Relaxed structures: Pnma SrIn2O4(001) on F-43m BP(100)

2 cells of SrIn2O4(001) on 6 of BP(100), with [010] along [01-1]; the film is strained by −2.2% and −2.3% in the plane and +1.9% along its normal. The learned potential PET-MAD placed the film on the substrate, for up to three pairs of terminations. DFT then relaxed up to 6 Å on each side of the interface, with the rest of the substrate held and the rest of the film rigid, and the same atoms of each slab alone.

The interface (60 B, 32 In, 64 O, 60 P and 16 Sr atoms), relaxed in r2SCAN+rVV10:
232
Lattice="0 6.4021 0 -9.6031 -3.201 0 0 0 60.48" pbc="T T F"
B -6.408 -0.004 7.637
B -3.207 3.197 7.637
B -0.006 6.398 7.637
P -6.4 -1.749 7.914
P -9.601 1.452 7.914
P -3.199 1.452 7.914
P -6.403 1.741 7.911
P -0.001 1.741 7.911
P -3.202 4.942 7.911
B -8.003 -1.602 9.107
B -4.799 -1.599 9.11
B -8 1.602 9.11
B -4.802 1.599 9.107
B -1.598 1.602 9.11
B -1.601 4.8 9.107
P -8.004 0 10.252
P -4.797 0 10.253
P -1.602 0 10.252
P -7.998 3.201 10.253
P -4.803 3.201 10.252
P -1.596 3.201 10.253
B -9.602 0.001 11.378
B -6.402 0 11.377
B -3.2 0.001 11.378
B 0 0 11.377
B -6.401 3.202 11.378
B -3.201 3.201 11.377
P -6.402 -1.601 12.508
P -6.402 1.6 12.508
P -3.201 1.601 12.508
P 0 1.601 12.508
P -3.201 4.802 12.508
P 0 4.802 12.508
B -8.003 -1.601 13.64
B -4.802 -1.6 13.64
B -8.003 1.6 13.64
B -4.802 1.601 13.64
B -1.601 1.601 13.64
B -1.601 4.802 13.64
P -8.003 0 14.772
P -4.802 0 14.772
P -1.601 0 14.772
P -8.003 3.201 14.772
P -4.802 3.201 14.772
P -1.601 3.201 14.772
B -6.402 0 15.903
B -3.201 0 15.903
B 0 0 15.903
B -6.402 3.201 15.903
B -3.201 3.201 15.903
B 0 3.201 15.903
P -6.402 -1.601 17.035
P -6.402 1.6 17.035
P -3.201 1.601 17.035
P 0 1.601 17.035
P -3.201 4.802 17.035
P 0 4.802 17.035
B -8.003 -1.601 18.167
B -4.802 -1.601 18.167
B -8.003 1.6 18.167
B -4.802 1.601 18.167
B -1.601 1.601 18.167
B -1.601 4.802 18.167
P -8.003 0 19.299
P -4.802 0 19.299
P -1.601 0 19.299
P -8.003 3.201 19.299
P -4.802 3.201 19.299
P -1.601 3.201 19.299
B -6.402 0 20.43
B -3.201 0 20.43
B 0 0 20.43
B -6.402 3.201 20.43
B -3.201 3.201 20.43
B 0 3.201 20.43
P -6.402 -1.601 21.562
P -6.402 1.6 21.562
P -3.201 1.601 21.562
P 0 1.601 21.562
P -3.201 4.802 21.562
P 0 4.802 21.562
B -8.003 -1.601 22.694
B -4.802 -1.601 22.694
B -8.003 1.6 22.694
B -4.802 1.601 22.694
B -1.601 1.601 22.694
B -1.601 4.802 22.694
P -8.003 0.001 23.804
P -4.798 0.017 23.83
P -7.996 3.199 23.832
P -4.794 3.194 23.824
P -1.597 3.192 23.827
P -1.607 -0.004 23.85
B -9.583 -0.041 24.939
B -6.421 0.03 24.926
B -3.22 0.014 25.004
B -9.592 3.175 24.975
B -6.388 3.22 24.965
B -3.195 3.198 24.957
P -6.392 -1.541 26.049
P -9.544 -1.623 26.103
P -9.6 1.532 26.069
P -6.391 1.608 26.094
P -3.197 1.641 26.149
P -3.247 4.778 26.099
B -7.931 -1.703 27.23
B -4.851 -1.585 27.246
B -1.526 1.636 27.245
B -1.635 4.773 27.163
B -8.003 1.491 27.27
B -4.827 1.628 27.282
B -7.417 3.241 28.016
P -1.448 -0.029 28.241
P -5.386 3.233 28.341
P -4.653 0.013 28.366
P -1.562 3.253 28.396
P -7.826 -0.153 28.453
P -8.939 2.437 28.881
B -9.481 0.42 29.301
B -2.99 0.018 29.487
O -3.026 1.245 30.316
O -2.994 5.26 30.4
O -0.119 3.405 30.792
Sr -5.362 1.69 30.946
Sr -5.359 -1.431 30.956
In -2.335 3.256 31.073
O -0.187 0.224 31.251
In -8.55 -1.407 31.647
In -8.548 1.825 31.661
In -2.165 0.13 31.913
O -7.105 0.185 31.919
O -7.027 3.393 31.906
O -4.1 3.337 32.385
O -4.267 0.154 32.709
O -1.794 1.873 33.046
O -1.774 4.93 33.177
O -8.532 -1.405 33.764
O -8.53 1.777 33.771
In -3.747 1.799 34.041
In -7.09 3.385 34.146
In -3.742 4.946 34.066
In -7.064 0.182 34.151
Sr -0.668 3.377 34.647
Sr -0.625 0.188 34.72
O -5.775 -1.443 34.803
O -5.777 1.802 34.795
O -3.161 0.187 35.388
O -3.217 3.366 35.397
O -7.969 0.18 36.154
O -7.969 3.381 36.154
O -0.974 1.782 36.733
O -0.974 4.983 36.733
Sr -5.43 0.181 36.895
Sr -5.43 3.382 36.895
In -2.285 0.18 37.413
In -2.285 3.381 37.413
In -8.544 -1.421 37.468
In -8.544 1.78 37.468
O -3.743 1.778 37.841
O -3.743 4.979 37.841
O -6.582 -1.407 38.473
O -6.582 1.794 38.473
O -8.951 0.176 38.945
O -8.951 3.377 38.945
O -2.187 0.193 39.58
O -2.187 3.394 39.58
In -6.988 0.191 39.951
In -3.644 1.79 40.006
In -6.988 3.392 39.951
In -3.644 4.991 40.006
Sr -0.499 1.791 40.525
Sr -0.499 4.992 40.525
O -4.955 0.188 40.686
O -4.955 3.389 40.686
O -7.565 -1.41 41.264
O -7.565 1.791 41.264
O -2.763 1.792 42.024
O -2.763 4.993 42.024
O -0.154 0.187 42.603
O -0.154 3.388 42.603
Sr -5.301 -1.407 42.764
Sr -5.301 1.794 42.764
In -8.447 -1.413 43.284
In -2.188 0.191 43.338
In -8.447 1.788 43.284
In -2.188 3.392 43.338
O -6.989 0.192 43.709
O -6.989 3.393 43.709
O -4.15 0.18 44.344
O -4.15 3.381 44.344
O -1.78 1.794 44.816
O -1.78 4.995 44.816
O -8.543 -1.426 45.448
O -8.543 1.775 45.448
In -3.742 1.782 45.821
In -3.742 4.983 45.821
In -7.085 0.179 45.875
In -7.085 3.38 45.875
Sr -0.628 0.179 46.394
Sr -0.628 3.38 46.394
O -5.775 -1.42 46.556
O -5.775 1.781 46.556
O -3.168 0.182 47.135
O -3.168 3.383 47.135
O -7.975 0.18 47.858
O -7.975 3.381 47.858
O -0.994 1.781 48.464
O -0.994 4.982 48.464
Sr -5.46 0.182 48.647
Sr -5.46 3.383 48.647
In -8.522 -1.421 49.179
In -2.259 0.181 49.161
In -8.522 1.78 49.179
In -2.259 3.382 49.161
O -3.697 1.782 49.545
O -3.697 4.983 49.545
O -6.608 -1.419 50.203
O -6.608 1.782 50.203
O -9.125 -3.021 50.546
O -9.125 0.18 50.546
O -2.316 0.181 51.547
O -2.316 3.382 51.547
In -3.885 1.782 51.654
In -3.885 4.983 51.654
In -7.061 0.179 51.821
In -7.061 3.38 51.821
Sr -0.493 1.781 52.078
Sr -0.493 4.982 52.078
O -4.997 0.181 52.3
O -4.997 3.382 52.3
O -7.908 -1.422 52.828
O -7.908 1.779 52.828

The slab of F-43m BP(100) alone (60 B and 60 P atoms), relaxed in r2SCAN+rVV10:
120
Lattice="0 6.4021 0 -9.6031 -3.201 0 0 0 35.84" pbc="T T F"
B -6.408 -0.004 7.013
B -3.207 3.197 7.013
B -0.006 6.398 7.013
P -6.4 -1.749 7.291
P -9.601 1.452 7.291
P -3.199 1.452 7.291
P -6.403 1.741 7.288
P -0.001 1.741 7.288
P -3.202 4.942 7.288
B -8.003 -1.602 8.484
B -4.799 -1.599 8.486
B -8 1.602 8.486
B -4.802 1.599 8.484
B -1.598 1.602 8.486
B -1.601 4.8 8.484
P -8.004 0 9.628
P -4.797 0 9.63
P -1.602 0 9.628
P -7.998 3.201 9.63
P -4.803 3.201 9.628
P -1.596 3.201 9.63
B -9.602 0.001 10.754
B -6.402 0 10.754
B -3.2 0.001 10.754
B 0 0 10.754
B -6.401 3.202 10.754
B -3.201 3.201 10.754
P -6.402 -1.601 11.885
P -6.402 1.6 11.885
P -3.201 1.601 11.885
P 0 1.601 11.885
P -3.201 4.802 11.885
P 0 4.802 11.885
B -8.003 -1.601 13.017
B -4.802 -1.6 13.017
B -8.003 1.6 13.017
B -4.802 1.601 13.017
B -1.601 1.601 13.017
B -1.601 4.802 13.017
P -8.003 0 14.148
P -4.802 0 14.148
P -1.601 0 14.148
P -8.003 3.201 14.148
P -4.802 3.201 14.148
P -1.601 3.201 14.148
B -6.402 0 15.28
B -3.201 0 15.28
B 0 0 15.28
B -6.402 3.201 15.28
B -3.201 3.201 15.28
B 0 3.201 15.28
P -6.402 -1.601 16.412
P -6.402 1.6 16.412
P -3.201 1.601 16.412
P 0 1.601 16.412
P -3.201 4.802 16.412
P 0 4.802 16.412
B -8.003 -1.601 17.544
B -4.802 -1.601 17.544
B -8.003 1.6 17.544
B -4.802 1.601 17.544
B -1.601 1.601 17.544
B -1.601 4.802 17.544
P -8.003 0 18.675
P -4.802 0 18.675
P -1.601 0 18.675
P -8.003 3.201 18.675
P -4.802 3.201 18.675
P -1.601 3.201 18.675
B -6.402 0 19.807
B -3.201 0 19.807
B 0 0 19.807
B -6.402 3.201 19.807
B -3.201 3.201 19.807
B 0 3.201 19.807
P -6.402 -1.601 20.939
P -6.402 1.6 20.939
P -3.201 1.601 20.939
P 0 1.601 20.939
P -3.201 4.802 20.939
P 0 4.802 20.939
B -8.003 -1.601 22.07
B -4.802 -1.601 22.07
B -8.003 1.6 22.07
B -4.802 1.601 22.07
B -1.601 1.601 22.07
B -1.601 4.802 22.07
P -8.006 0 23.179
P -4.799 0.02 23.215
P -1.612 0.003 23.225
P -7.995 3.201 23.201
P -4.792 3.189 23.203
P -1.597 3.191 23.205
B -9.586 -0.026 24.317
B -6.432 0.022 24.307
B -9.59 3.201 24.33
B -6.388 3.206 24.337
B -3.195 3.192 24.34
B -3.22 0.015 24.397
P -6.388 -1.563 25.415
P -0.009 4.779 25.412
P -9.537 -1.613 25.485
P -6.407 1.599 25.484
P -3.249 4.77 25.486
P -3.199 1.642 25.554
B -1.619 4.756 26.516
B -7.919 -1.705 26.605
B -1.511 1.691 26.64
B -4.864 4.72 26.615
B -8.079 1.521 26.664
B -4.854 1.667 26.671
B -7.405 3.242 27.386
P -1.377 -0.02 27.608
P -4.695 -0.029 27.726
P -7.679 -0.155 27.773
P -5.417 3.199 27.777
P -1.506 3.292 27.832
B -9.305 0.596 28.187
B -3.04 -0.12 28.351
P -8.904 2.494 28.399

The strained slab of Pnma SrIn2O4(001) alone (32 In, 64 O and 16 Sr atoms), relaxed in r2SCAN+rVV10:
112
Lattice="0 6.4021 0 -9.6031 -3.201 0 0 0 35.84" pbc="T T F"
O -3.076 1.763 6.733
O -3.076 4.964 6.733
O -0.177 0.164 7.266
O -0.177 3.365 7.266
Sr -5.261 -1.437 7.478
Sr -5.262 1.764 7.479
In -2.235 0.163 7.757
In -2.235 3.364 7.757
In -8.661 -1.437 7.908
In -8.661 1.764 7.908
O -7.093 0.164 8.021
O -7.093 3.365 8.022
O -4.295 0.163 9.012
O -4.295 3.364 9.012
O -1.783 1.764 9.362
O -1.783 4.965 9.362
O -8.484 -1.437 10.014
O -8.484 1.764 10.014
In -7.05 0.164 10.413
In -3.704 1.764 10.387
In -7.05 3.365 10.412
In -3.704 4.965 10.387
Sr -0.641 0.164 10.925
Sr -0.641 3.365 10.924
O -5.777 -1.437 11.093
O -5.777 1.764 11.093
O -3.155 0.163 11.701
O -3.155 3.364 11.701
O -7.95 0.163 12.429
O -7.95 3.364 12.429
O -0.956 1.765 13.008
O -0.956 4.966 13.008
Sr -5.412 0.164 13.17
Sr -5.412 3.365 13.17
In -8.525 -1.438 13.743
In -2.266 0.163 13.689
In -8.525 1.763 13.743
In -2.266 3.364 13.689
O -3.724 1.761 14.116
O -3.724 4.962 14.116
O -6.563 -1.425 14.748
O -6.563 1.777 14.748
O -8.932 0.159 15.22
O -8.932 3.36 15.22
O -2.168 0.176 15.855
O -2.168 3.377 15.855
In -6.97 0.174 16.226
In -6.97 3.375 16.226
In -3.625 1.773 16.281
In -3.625 4.974 16.281
Sr -0.48 1.774 16.8
Sr -0.48 4.975 16.8
O -4.937 0.171 16.961
O -4.937 3.372 16.961
O -7.546 -1.427 17.539
O -7.546 1.774 17.539
O -2.744 1.774 18.299
O -2.744 4.976 18.299
O -0.136 0.17 18.878
O -0.136 3.371 18.878
Sr -5.282 -1.424 19.039
Sr -5.282 1.777 19.039
In -8.428 -1.43 19.559
In -2.169 0.174 19.613
In -8.428 1.771 19.559
In -2.169 3.375 19.613
O -6.97 0.175 19.984
O -6.97 3.376 19.984
O -4.132 0.162 20.619
O -4.132 3.363 20.619
O -1.761 1.777 21.091
O -1.761 4.978 21.091
O -8.525 -1.443 21.723
O -8.525 1.758 21.723
In -7.066 0.162 22.15
In -3.723 1.765 22.096
In -7.066 3.363 22.15
In -3.723 4.966 22.096
Sr -0.61 0.162 22.669
Sr -0.61 3.363 22.669
O -5.756 -1.437 22.831
O -5.756 1.764 22.831
O -3.149 0.165 23.41
O -3.149 3.366 23.41
O -7.957 0.162 24.134
O -7.957 3.364 24.134
O -0.975 1.764 24.739
O -0.975 4.965 24.739
Sr -5.442 0.165 24.922
Sr -5.442 3.366 24.922
In -2.24 0.164 25.437
In -2.24 3.365 25.437
In -8.504 -1.438 25.454
In -8.504 1.763 25.454
O -3.679 1.765 25.82
O -3.679 4.966 25.82
O -6.589 -1.436 26.478
O -6.589 1.765 26.478
O -9.107 0.163 26.821
O -9.107 3.364 26.821
O -2.298 0.164 27.822
O -2.298 3.365 27.822
In -3.866 1.765 27.929
In -3.866 4.966 27.929
In -7.042 0.161 28.096
In -7.042 3.362 28.096
Sr -0.474 1.764 28.353
Sr -0.474 4.965 28.353
O -4.978 0.164 28.575
O -4.978 3.365 28.575
O -7.889 -1.439 29.104
O -7.889 1.762 29.104

The interface (60 B, 32 In, 64 O, 60 P and 16 Sr atoms), relaxed in r2SCAN+rVV10:
232
Lattice="0 6.4021 0 -9.6031 -3.201 0 0 0 60.48" pbc="T T F"
P -6.401 -1.608 6.845
P -3.2 1.593 6.845
P 0.001 4.794 6.845
B -7.53 -1.601 8.314
B -5.274 -1.599 8.317
B -8.475 1.602 8.317
B -4.329 1.6 8.314
B -2.072 1.602 8.317
B -1.128 4.801 8.314
P -8.001 0 9.292
P -4.801 0 9.294
P -1.599 0 9.292
P -8.002 3.201 9.294
P -4.8 3.201 9.292
P -1.599 3.201 9.294
B -9.602 -3.157 10.448
B -9.602 -0.045 10.449
B -6.401 0.044 10.448
B -3.2 -0.045 10.449
B -6.401 3.156 10.449
B -3.2 3.245 10.448
P -6.401 -1.601 11.56
P -6.402 1.599 11.599
P -3.2 1.6 11.56
P 0 1.599 11.599
P -3.201 4.801 11.599
P 0.001 4.801 11.56
B -8.003 -1.601 12.711
B -4.802 -1.6 12.711
B -8.003 1.6 12.711
B -4.802 1.601 12.711
B -1.601 1.601 12.711
B -1.601 4.802 12.711
P -8.003 0 13.843
P -4.802 0 13.843
P -1.601 0 13.843
P -8.003 3.201 13.843
P -4.802 3.201 13.843
P -1.601 3.201 13.843
B -6.402 0 14.974
B -3.201 0 14.974
B 0 0 14.974
B -6.402 3.201 14.974
B -3.201 3.201 14.974
B 0 3.201 14.974
P -6.402 -1.601 16.106
P -6.402 1.6 16.106
P -3.201 1.601 16.106
P 0 1.601 16.106
P -3.201 4.802 16.106
P 0 4.802 16.106
B -8.003 -1.601 17.238
B -4.802 -1.601 17.238
B -8.003 1.6 17.238
B -4.802 1.601 17.238
B -1.601 1.601 17.238
B -1.601 4.802 17.238
P -8.003 0 18.37
P -4.802 0 18.37
P -1.601 0 18.37
P -8.003 3.201 18.37
P -4.802 3.201 18.37
P -1.601 3.201 18.37
B -6.402 0 19.501
B -3.201 0 19.501
B 0 0 19.501
B -6.402 3.201 19.501
B -3.201 3.201 19.501
B 0 3.201 19.501
P -6.402 -1.601 20.633
P -6.402 1.6 20.633
P -3.201 1.601 20.633
P 0 1.601 20.633
P -3.201 4.802 20.633
P 0 4.802 20.633
B -8.003 -1.601 21.765
B -4.802 -1.601 21.765
B -8.003 1.6 21.765
B -4.802 1.601 21.765
B -1.601 1.601 21.765
B -1.601 4.802 21.765
P -8.003 0 22.896
P -4.802 0 22.896
P -1.601 0 22.896
P -8.003 3.201 22.896
P -4.802 3.201 22.896
P -1.601 3.201 22.896
B -6.402 0.009 24.03
B -3.196 -0.014 24.02
B -0.001 0.015 24.031
B -6.402 3.192 24.03
B -3.196 3.214 24.02
B -0.001 3.186 24.031
P -6.415 -1.601 25.144
P -3.17 1.6 25.108
P -0.003 4.801 25.119
P -9.595 -1.601 25.217
P -6.392 1.6 25.183
P -3.212 4.801 25.188
B -7.952 -1.601 26.346
B -4.867 -1.601 26.312
B -8.058 1.601 26.267
B -4.701 1.6 26.251
B -1.644 1.6 26.322
B -1.561 4.801 26.268
P -4.799 0.039 27.433
P -4.799 3.161 27.433
P -7.993 0.05 27.472
P -1.62 -0.038 27.462
P -7.993 3.151 27.472
P -1.619 3.239 27.462
B -3.243 -0.491 28.421
B -0.01 0.31 28.446
B -6.362 0.666 28.365
B -6.362 2.535 28.365
B -0.01 2.889 28.446
B -3.243 3.692 28.421
P -9.548 -1.601 29.84
P -3.134 4.801 29.943
P -6.394 1.6 30.012
O -4.54 4.801 30.922
O -5.11 1.6 31.114
Sr -7.147 -1.602 31.475
O -2.355 0.055 32.217
In -0.997 1.6 32.222
O -2.355 3.145 32.217
Sr -7.607 1.6 32.448
In -4.34 0.016 32.506
In -4.34 3.183 32.505
In -1.192 4.801 32.478
O -9.217 -0.008 32.745
O -9.217 3.208 32.745
O -6.278 -0.102 33.39
O -6.278 3.301 33.39
O -4.05 1.6 33.991
O -3.985 4.801 33.977
O -1.098 1.6 34.568
O -1.083 4.801 34.625
In -5.931 -1.602 34.931
In -9.294 -0.039 34.961
In -5.869 1.599 35.028
In -9.294 3.239 34.961
Sr -2.778 0.002 35.48
O -7.929 1.6 35.505
Sr -2.779 3.197 35.48
O -7.943 -1.601 35.668
O -5.363 -0.019 36.271
O -5.363 3.218 36.271
O -0.528 -0.001 36.997
O -0.528 3.2 36.997
O -3.137 1.6 37.575
O -3.137 4.801 37.575
Sr -7.593 -0.001 37.738
Sr -7.593 3.2 37.738
In -4.447 -0.002 38.256
In -1.103 1.599 38.311
In -4.447 3.199 38.256
In -1.103 4.8 38.311
O -5.905 -1.604 38.684
O -5.905 1.597 38.684
O -8.744 -1.589 39.316
O -8.744 1.612 39.316
O -1.51 -0.005 39.788
O -1.51 3.196 39.788
O -4.349 0.012 40.423
O -4.349 3.213 40.423
In -5.806 -1.593 40.849
In -9.151 0.01 40.794
In -5.806 1.608 40.849
In -9.151 3.211 40.794
Sr -2.662 1.609 41.368
Sr -2.662 4.81 41.368
O -7.118 0.006 41.529
O -7.118 3.207 41.529
O -0.124 1.61 42.107
O -0.124 4.811 42.107
O -4.926 -1.591 42.867
O -4.926 1.61 42.867
O -2.317 0.005 43.446
O -2.317 3.206 43.446
Sr -7.463 -1.589 43.607
Sr -7.463 1.613 43.607
In -1.006 1.607 44.127
In -1.006 4.808 44.127
In -4.35 0.01 44.181
In -4.35 3.211 44.181
O -9.151 0.01 44.551
O -9.151 3.211 44.551
O -6.313 -0.002 45.187
O -6.313 3.199 45.187
O -3.943 1.612 45.658
O -3.943 4.813 45.658
O -1.103 1.594 46.291
O -1.103 4.795 46.291
In -5.904 -1.601 46.664
In -9.247 -0.003 46.717
In -5.904 1.601 46.664
In -9.247 3.198 46.717
Sr -2.791 -0.003 47.237
Sr -2.791 3.198 47.237
O -7.938 -1.602 47.399
O -7.938 1.599 47.399
O -5.33 0 47.978
O -5.33 3.201 47.978
O -0.535 -0.002 48.701
O -0.535 3.199 48.701
O -3.156 1.599 49.307
O -3.156 4.801 49.307
Sr -7.623 0 49.489
Sr -7.623 3.201 49.489
In -4.421 0 50.004
In -1.082 1.599 50.022
In -4.421 3.201 50.004
In -1.082 4.8 50.022
O -5.86 -1.601 50.388
O -5.86 1.6 50.388
O -8.77 -1.601 51.046
O -8.77 1.6 51.046
O -1.685 -0.002 51.389
O -1.685 3.199 51.389
O -4.479 -0.001 52.39
O -4.479 3.2 52.39
In -6.048 -1.601 52.497
In -6.048 1.601 52.497
In -9.223 -0.003 52.663
In -9.223 3.198 52.663
Sr -2.655 1.599 52.921
Sr -2.655 4.8 52.921
O -7.159 0 53.143
O -7.159 3.201 53.143
O -0.467 1.598 53.671
O -0.467 4.799 53.671
